Relaxed structures from a DFT study of cyclo[CH(SiI)CHCHCHCH] adsorbed on Si-terminated NbSi2(10-12)

They can include metastable forms and reference structures, such as a clean host or a free molecule. Learned potentials proposed many of the starting structures, and made any amorphous part.

A slab (C5H5INb27Si61), relaxed in rev-vdW-DF2 with the first 45 atoms held:
99
Lattice="14.3393 0 0 -4.658 10.7008 0 0 0 25" pbc="T T F"
Si 10.837 1.617 6
Si 6.56 2.243 6.037
Si -0.275 5.184 6
Si 9.787 5.81 6.037
Si 2.952 8.751 6
Si -1.325 9.377 6.037
Si 13.782 0.504 6.487
Si 2.67 4.071 6.487
Si 5.897 7.638 6.487
Nb 8.364 0.541 6.881
Si 4.105 1.081 6.863
Nb 11.592 4.108 6.881
Si 7.332 4.648 6.863
Nb 0.479 7.674 6.881
Si 10.559 8.215 6.863
Nb 0.284 2.986 7.313
Nb 3.511 6.553 7.313
Nb 6.738 10.12 7.313
Nb 1.702 0.082 7.744
Nb 4.929 3.648 7.744
Nb 8.156 7.215 7.744
Si 9.119 3.031 7.763
Si -1.993 6.598 7.763
Si 1.234 10.165 7.763
Si 12.238 1.901 8.138
Si 1.126 5.468 8.138
Si 4.353 9.035 8.138
Si 6.803 2.023 8.588
Si 2.526 2.649 8.626
Si 10.03 5.59 8.588
Si 5.753 6.216 8.626
Si -1.082 9.157 8.588
Si 8.981 9.783 8.626
Si 9.748 0.911 9.076
Si -1.364 4.478 9.076
Si 1.863 8.045 9.076
Nb 4.331 0.947 9.47
Si 0.071 1.487 9.451
Nb 7.558 4.514 9.47
Si 3.298 5.054 9.451
Nb 10.785 8.081 9.47
Si 6.525 8.621 9.451
Nb 10.589 3.393 9.901
Nb -0.523 6.96 9.901
Nb 2.704 10.526 9.901
Si 5.065 3.423 10.323
Nb 0.886 4.06 10.321
Si 8.292 6.984 10.317
Nb 4.117 7.635 10.325
Si -2.784 10.581 10.329
Nb 12.008 0.496 10.385
Si 8.185 2.302 10.671
Si 11.437 5.877 10.737
Si 0.348 9.436 10.72
Si 9.303 9.575 11.039
Si 5.967 5.998 11.219
Si 1.724 6.627 11.171
Si 4.98 10.228 11.248
Si 2.73 2.433 11.263
Si 12.855 3.147 11.263
Si -2.152 8.463 11.634
Si 5.674 1.346 11.705
Si 8.943 4.934 11.736
Nb 0.313 1.356 12.03
Nb 3.539 4.944 12.042
Nb 6.767 8.464 12.033
Si 10.332 1.924 12.068
Si -0.67 5.463 12.187
Si 2.589 9.019 12.232
Nb 3.358 0.202 12.425
Nb 6.571 3.79 12.402
Nb 9.768 7.397 12.418
Nb 7.93 0.905 12.843
Nb 0.061 8.004 12.869
Si 1.185 3.746 12.966
Nb 11.19 4.458 12.951
Si 4.392 7.325 12.957
Si 4.192 2.634 13.239
Si 7.342 6.179 13.246
Si 8.481 10.041 13.185
Si 12.358 1.791 13.253
Si -3.462 9.692 13.364
Si 8.8 3.195 13.592
Si 1.692 6.15 13.563
Si -2.26 6.95 13.557
Si 4.975 9.611 13.607
Si 1.025 10.412 13.576
Si 9.256 0.741 15.044
C 12.03 2.092 15.13
C 12.377 3.564 15.151
H -0.938 3.93 15.222
C 10.022 3.511 15.256
C 11.245 4.354 15.325
C 10.547 2.079 15.596
H 11.239 5.376 15.697
H 12.684 1.474 15.766
H 9.22 3.882 15.914
H 10.562 2.016 16.7
I 3.67 10.549 17.193

A slab (C5H5INb27Si61), relaxed in rev-vdW-DF2 with the first 45 atoms held:
99
Lattice="14.3393 0 0 -4.658 10.7008 0 0 0 25" pbc="T T F"
Si 10.837 1.617 6
Si 6.56 2.243 6.037
Si -0.275 5.184 6
Si 9.787 5.81 6.037
Si 2.952 8.751 6
Si -1.325 9.377 6.037
Si 13.782 0.504 6.487
Si 2.67 4.071 6.487
Si 5.897 7.638 6.487
Nb 8.364 0.541 6.881
Si 4.105 1.081 6.863
Nb 11.592 4.108 6.881
Si 7.332 4.648 6.863
Nb 0.479 7.674 6.881
Si 10.559 8.215 6.863
Nb 0.284 2.986 7.313
Nb 3.511 6.553 7.313
Nb 6.738 10.12 7.313
Nb 1.702 0.082 7.744
Nb 4.929 3.648 7.744
Nb 8.156 7.215 7.744
Si 9.119 3.031 7.763
Si -1.993 6.598 7.763
Si 1.234 10.165 7.763
Si 12.238 1.901 8.138
Si 1.126 5.468 8.138
Si 4.353 9.035 8.138
Si 6.803 2.023 8.588
Si 2.526 2.649 8.626
Si 10.03 5.59 8.588
Si 5.753 6.216 8.626
Si -1.082 9.157 8.588
Si 8.981 9.783 8.626
Si 9.748 0.911 9.076
Si -1.364 4.478 9.076
Si 1.863 8.045 9.076
Nb 4.331 0.947 9.47
Si 0.071 1.487 9.451
Nb 7.558 4.514 9.47
Si 3.298 5.054 9.451
Nb 10.785 8.081 9.47
Si 6.525 8.621 9.451
Nb 10.589 3.393 9.901
Nb -0.523 6.96 9.901
Nb 2.704 10.526 9.901
Nb 12.016 0.49 10.306
Si 5.091 3.425 10.315
Nb 0.894 4.054 10.294
Si 8.325 7.001 10.338
Nb 4.119 7.625 10.301
Si -2.8 10.56 10.329
Si 8.22 2.301 10.7
Si 11.446 5.871 10.709
Si 0.331 9.438 10.715
Si 2.723 2.445 11.243
Si 12.826 3.068 11.168
Si 5.946 5.984 11.207
Si 1.735 6.598 11.155
Si 4.948 10.211 11.182
Si 9.184 9.555 11.356
Si 5.71 1.336 11.704
Si 8.921 4.895 11.713
Si -2.211 8.448 11.787
Nb 0.305 1.42 12.006
Nb 3.546 4.944 12.036
Nb 6.74 8.519 12.035
Si 10.449 1.889 12.209
Si -0.628 5.46 12.229
Si 2.603 9.011 12.191
Nb 3.373 0.208 12.431
Nb 6.583 3.763 12.401
Nb 9.79 7.285 12.468
Nb 11.19 4.439 12.824
Si 12.248 0.247 12.94
Nb 7.975 0.9 12.859
Si 1.161 3.806 12.935
Si 4.39 7.37 12.937
Nb 0.115 8.032 12.853
Si 4.195 2.645 13.201
Si 7.323 6.199 13.181
Si -3.6 9.992 13.288
Si 12.829 2.618 13.571
Si 8.933 3.291 13.598
Si 1.779 6.22 13.571
Si 4.9 9.73 13.586
Si 1.112 10.411 13.611
Si -2.149 6.784 13.674
Si -1.102 9.436 14.68
H 8.339 8.373 14.935
C 9.416 8.246 15.036
C -3.967 9.397 15.098
C 10.059 7.059 15.249
H 9.575 6.084 15.331
C -2.805 7.274 15.448
C -2.659 8.792 15.665
H -4.334 10.261 15.674
H -2.337 6.655 16.227
I 0.339 10.471 16.595
H -2.536 9.043 16.732

A slab (C5H5INb27Si61), relaxed in rev-vdW-DF2 with the first 45 atoms held:
99
Lattice="14.3393 0 0 -4.658 10.7008 0 0 0 25" pbc="T T F"
Si 10.837 1.617 6
Si 6.56 2.243 6.037
Si -0.275 5.184 6
Si 9.787 5.81 6.037
Si 2.952 8.751 6
Si -1.325 9.377 6.037
Si 13.782 0.504 6.487
Si 2.67 4.071 6.487
Si 5.897 7.638 6.487
Nb 8.364 0.541 6.881
Si 4.105 1.081 6.863
Nb 11.592 4.108 6.881
Si 7.332 4.648 6.863
Nb 0.479 7.674 6.881
Si 10.559 8.215 6.863
Nb 0.284 2.986 7.313
Nb 3.511 6.553 7.313
Nb 6.738 10.12 7.313
Nb 1.702 0.082 7.744
Nb 4.929 3.648 7.744
Nb 8.156 7.215 7.744
Si 9.119 3.031 7.763
Si -1.993 6.598 7.763
Si 1.234 10.165 7.763
Si 12.238 1.901 8.138
Si 1.126 5.468 8.138
Si 4.353 9.035 8.138
Si 6.803 2.023 8.588
Si 2.526 2.649 8.626
Si 10.03 5.59 8.588
Si 5.753 6.216 8.626
Si -1.082 9.157 8.588
Si 8.981 9.783 8.626
Si 9.748 0.911 9.076
Si -1.364 4.478 9.076
Si 1.863 8.045 9.076
Nb 4.331 0.947 9.47
Si 0.071 1.487 9.451
Nb 7.558 4.514 9.47
Si 3.298 5.054 9.451
Nb 10.785 8.081 9.47
Si 6.525 8.621 9.451
Nb 10.589 3.393 9.901
Nb -0.523 6.96 9.901
Nb 2.704 10.526 9.901
Nb 12.005 0.497 10.334
Si 5.073 3.409 10.329
Nb 0.884 4.061 10.315
Si 8.314 6.979 10.315
Si -2.809 10.57 10.32
Nb 4.124 7.64 10.395
Si 8.218 2.273 10.73
Si 11.445 5.888 10.697
Si 0.301 9.443 10.702
Si 6.015 5.955 11.142
Si 12.848 3.109 11.17
Si 1.736 6.639 11.206
Si 9.194 9.549 11.218
Si 4.985 10.23 11.154
Si 2.701 2.418 11.263
Si 5.711 1.319 11.732
Si 8.955 4.867 11.738
Si -2.18 8.487 11.67
Nb 6.787 8.481 12.006
Nb 0.262 1.364 12.059
Si 10.443 1.964 12.149
Nb 3.516 4.914 12.052
Si 2.42 9.023 12.097
Si -0.684 5.481 12.213
Nb 3.35 0.2 12.406
Nb 6.558 3.767 12.426
Nb 9.797 7.345 12.394
Nb 8.028 0.815 12.883
Si 1.084 3.807 12.95
Nb 11.211 4.515 12.864
Nb 0.058 8.024 12.874
Si 12.215 0.188 12.971
Si 4.852 6.879 13.139
Si 4.185 2.62 13.211
Si -3.714 9.762 13.206
Si 7.357 6.217 13.26
Si 4.534 9.189 13.284
Si 12.8 2.515 13.595
Si 1.643 6.137 13.595
Si -2.229 6.986 13.564
Si 1.02 10.421 13.624
Si 8.785 3.178 13.686
Si 10.275 0.631 14.513
C 12.161 2.746 15.409
C 9.735 3.381 15.399
C 11.957 4.246 15.357
C 10.622 4.584 15.359
H -1.557 4.951 15.474
H 10.238 5.597 15.474
C 10.716 2.19 15.606
H 12.862 2.409 16.188
H 8.969 3.436 16.189
I 5.957 9.51 16.339
H 10.619 1.835 16.644

A slab (C5H5INb27Si61), relaxed in rev-vdW-DF2 with the first 45 atoms held:
99
Lattice="14.3393 0 0 -4.658 10.7008 0 0 0 25" pbc="T T F"
Si 10.837 1.617 6
Si 6.56 2.243 6.037
Si -0.275 5.184 6
Si 9.787 5.81 6.037
Si 2.952 8.751 6
Si -1.325 9.377 6.037
Si 13.782 0.504 6.487
Si 2.67 4.071 6.487
Si 5.897 7.638 6.487
Nb 8.364 0.541 6.881
Si 4.105 1.081 6.863
Nb 11.592 4.108 6.881
Si 7.332 4.648 6.863
Nb 0.479 7.674 6.881
Si 10.559 8.215 6.863
Nb 0.284 2.986 7.313
Nb 3.511 6.553 7.313
Nb 6.738 10.12 7.313
Nb 1.702 0.082 7.744
Nb 4.929 3.648 7.744
Nb 8.156 7.215 7.744
Si 9.119 3.031 7.763
Si -1.993 6.598 7.763
Si 1.234 10.165 7.763
Si 12.238 1.901 8.138
Si 1.126 5.468 8.138
Si 4.353 9.035 8.138
Si 6.803 2.023 8.588
Si 2.526 2.649 8.626
Si 10.03 5.59 8.588
Si 5.753 6.216 8.626
Si -1.082 9.157 8.588
Si 8.981 9.783 8.626
Si 9.748 0.911 9.076
Si -1.364 4.478 9.076
Si 1.863 8.045 9.076
Nb 4.331 0.947 9.47
Si 0.071 1.487 9.451
Nb 7.558 4.514 9.47
Si 3.298 5.054 9.451
Nb 10.785 8.081 9.47
Si 6.525 8.621 9.451
Nb 10.589 3.393 9.901
Nb -0.523 6.96 9.901
Nb 2.704 10.526 9.901
Nb 11.997 0.506 10.313
Si 5.099 3.428 10.318
Nb 0.895 4.068 10.348
Si 8.308 6.991 10.31
Nb 4.122 7.63 10.296
Si -2.795 10.562 10.337
Si 8.218 2.301 10.701
Si 11.437 5.873 10.72
Si 0.346 9.429 10.702
Si 1.713 6.635 11.147
Si 12.848 3.156 11.242
Si 5.968 5.988 11.214
Si 9.185 9.545 11.213
Si 4.958 10.208 11.172
Si 2.655 2.403 11.261
Si -2.158 8.469 11.648
Si 5.727 1.276 11.725
Si 8.952 4.9 11.705
Nb 3.547 5.009 12.004
Nb 6.731 8.477 12.034
Nb 0.243 1.338 12.063
Si 10.44 1.892 12.199
Si -0.696 5.481 12.201
Si 2.614 9.047 12.179
Nb 3.356 0.195 12.442
Nb 6.619 3.77 12.384
Nb 9.804 7.34 12.394
Si 12.3 0.019 12.909
Nb 7.973 0.891 12.873
Nb 11.207 4.496 12.949
Si 4.412 7.413 12.932
Nb 0.079 8.051 12.868
Si 4.288 2.787 13.026
Si 1.266 4.192 13.004
Si 7.411 6.193 13.195
Si -3.678 9.714 13.201
Si 12.545 2.229 13.568
Si 8.888 3.296 13.584
Si 2.073 6.622 13.583
Si -2.207 6.959 13.576
Si 4.945 9.775 13.579
Si 1.094 10.361 13.607
Si 0.813 2.312 14.34
C 12.162 4.131 15.186
I 3.254 1.426 15.263
C 12.651 2.686 15.407
H 11.109 4.325 15.476
C -1.164 4.962 15.826
C -0.232 2.8 15.925
H -1.251 6.044 15.939
H 12.003 2.067 16.047
C -0.09 4.249 16.25
H 0.022 2.107 16.743
H 0.791 4.669 16.737

A slab (C5H5INb27Si61), relaxed in rev-vdW-DF2 with the first 45 atoms held:
99
Lattice="14.3393 0 0 -4.658 10.7008 0 0 0 25" pbc="T T F"
Si 10.837 1.617 6
Si 6.56 2.243 6.037
Si -0.275 5.184 6
Si 9.787 5.81 6.037
Si 2.952 8.751 6
Si -1.325 9.377 6.037
Si 13.782 0.504 6.487
Si 2.67 4.071 6.487
Si 5.897 7.638 6.487
Nb 8.364 0.541 6.881
Si 4.105 1.081 6.863
Nb 11.592 4.108 6.881
Si 7.332 4.648 6.863
Nb 0.479 7.674 6.881
Si 10.559 8.215 6.863
Nb 0.284 2.986 7.313
Nb 3.511 6.553 7.313
Nb 6.738 10.12 7.313
Nb 1.702 0.082 7.744
Nb 4.929 3.648 7.744
Nb 8.156 7.215 7.744
Si 9.119 3.031 7.763
Si -1.993 6.598 7.763
Si 1.234 10.165 7.763
Si 12.238 1.901 8.138
Si 1.126 5.468 8.138
Si 4.353 9.035 8.138
Si 6.803 2.023 8.588
Si 2.526 2.649 8.626
Si 10.03 5.59 8.588
Si 5.753 6.216 8.626
Si -1.082 9.157 8.588
Si 8.981 9.783 8.626
Si 9.748 0.911 9.076
Si -1.364 4.478 9.076
Si 1.863 8.045 9.076
Nb 4.331 0.947 9.47
Si 0.071 1.487 9.451
Nb 7.558 4.514 9.47
Si 3.298 5.054 9.451
Nb 10.785 8.081 9.47
Si 6.525 8.621 9.451
Nb 10.589 3.393 9.901
Nb -0.523 6.96 9.901
Nb 2.704 10.526 9.901
Nb 12.001 0.494 10.309
Si 5.087 3.451 10.305
Nb 0.901 4.054 10.312
Si 8.316 6.998 10.319
Nb 4.122 7.625 10.31
Si -2.808 10.559 10.327
Si 8.226 2.306 10.722
Si 11.443 5.873 10.711
Si 0.343 9.414 10.694
Si 12.831 3.064 11.177
Si 1.718 6.633 11.187
Si 9.183 9.564 11.246
Si 4.947 10.199 11.161
Si 2.743 2.416 11.278
Si 5.954 6.013 11.252
Si 5.69 1.378 11.704
Si 8.942 4.908 11.704
Si -2.182 8.457 11.715
Nb 0.298 1.383 12.035
Nb 3.532 4.968 12.021
Nb 6.765 8.523 12.033
Si 10.447 1.902 12.201
Si -0.67 5.444 12.197
Si 2.599 9.007 12.177
Nb 6.598 3.79 12.383
Nb 9.814 7.343 12.41
Nb 3.358 0.178 12.456
Si 12.257 0.248 12.943
Nb 7.946 0.889 12.882
Nb 11.185 4.445 12.864
Nb 0.079 7.97 12.851
Si 1.144 3.749 12.962
Si 4.405 7.361 12.961
Si 4.241 2.804 13.236
Si 7.426 6.213 13.207
Si -3.702 9.778 13.222
Si 4.994 9.782 13.548
Si 0.995 10.311 13.46
Si 12.824 2.615 13.581
Si 8.914 3.316 13.608
Si 1.617 6.059 13.577
Si -2.193 6.848 13.604
Si 3.644 1.177 14.835
H 7.422 0.879 15.139
C 6.441 0.328 15.168
H 2.513 8.895 15.325
C 1.781 9.641 15.637
C 5.327 1.014 15.953
H 5.546 2.017 16.341
I 1.962 2.174 16.438
C 0.802 9.473 16.638
C 0.189 10.684 16.884
H 0.563 8.526 17.12
H 4.048 0.155 17.604

A slab (C5H5INb27Si61), relaxed in rev-vdW-DF2 with the first 45 atoms held:
99
Lattice="14.3393 0 0 -4.658 10.7008 0 0 0 25" pbc="T T F"
Si 10.837 1.617 6
Si 6.56 2.243 6.037
Si -0.275 5.184 6
Si 9.787 5.81 6.037
Si 2.952 8.751 6
Si -1.325 9.377 6.037
Si 13.782 0.504 6.487
Si 2.67 4.071 6.487
Si 5.897 7.638 6.487
Nb 8.364 0.541 6.881
Si 4.105 1.081 6.863
Nb 11.592 4.108 6.881
Si 7.332 4.648 6.863
Nb 0.479 7.674 6.881
Si 10.559 8.215 6.863
Nb 0.284 2.986 7.313
Nb 3.511 6.553 7.313
Nb 6.738 10.12 7.313
Nb 1.702 0.082 7.744
Nb 4.929 3.648 7.744
Nb 8.156 7.215 7.744
Si 9.119 3.031 7.763
Si -1.993 6.598 7.763
Si 1.234 10.165 7.763
Si 12.238 1.901 8.138
Si 1.126 5.468 8.138
Si 4.353 9.035 8.138
Si 6.803 2.023 8.588
Si 2.526 2.649 8.626
Si 10.03 5.59 8.588
Si 5.753 6.216 8.626
Si -1.082 9.157 8.588
Si 8.981 9.783 8.626
Si 9.748 0.911 9.076
Si -1.364 4.478 9.076
Si 1.863 8.045 9.076
Nb 4.331 0.947 9.47
Si 0.071 1.487 9.451
Nb 7.558 4.514 9.47
Si 3.298 5.054 9.451
Nb 10.785 8.081 9.47
Si 6.525 8.621 9.451
Nb 10.589 3.393 9.901
Nb -0.523 6.96 9.901
Nb 2.704 10.526 9.901
Nb 12.004 0.491 10.301
Si 5.086 3.426 10.329
Nb 0.904 4.057 10.307
Si 8.318 6.993 10.315
Nb 4.121 7.621 10.294
Si -2.787 10.569 10.338
Si 8.216 2.304 10.715
Si 11.447 5.868 10.699
Si 0.334 9.438 10.709
Si 12.832 3.077 11.182
Si 5.95 6.012 11.243
Si 1.714 6.636 11.168
Si 9.173 9.551 11.207
Si 4.962 10.165 11.155
Si 2.73 2.421 11.357
Si 8.938 4.903 11.703
Si -2.191 8.462 11.712
Si 5.674 1.315 11.788
Nb 0.285 1.386 12.035
Nb 3.532 4.987 12.006
Nb 6.773 8.511 12.036
Si 10.488 1.877 12.191
Si -0.663 5.456 12.209
Si 2.598 9.026 12.229
Nb 6.601 3.775 12.432
Nb 9.81 7.33 12.401
Nb 3.336 0.151 12.469
Nb 0.078 8.006 12.825
Si 12.275 0.237 12.937
Nb 8.001 0.898 12.853
Si 1.135 3.813 12.94
Nb 11.202 4.467 12.859
Si 4.388 7.374 12.935
Si 7.422 6.212 13.201
Si -3.788 9.766 13.181
Si 4.286 2.86 13.289
Si 12.786 2.598 13.586
Si 8.997 3.278 13.61
Si 1.717 6.185 13.571
Si -2.18 6.858 13.597
Si 5.007 9.788 13.57
Si 1.078 10.351 13.675
Si 6.784 2.302 14.679
H 1.886 1.239 14.939
C 2.963 1.113 15.038
C 3.92 2.264 15.099
H -1.537 9.652 15.338
C -1.053 10.626 15.253
C 5.081 0.14 15.45
C 5.228 1.658 15.666
H 3.553 3.127 15.675
H 0.892 10.221 16.228
I 8.228 3.332 16.596
H 5.351 1.909 16.732
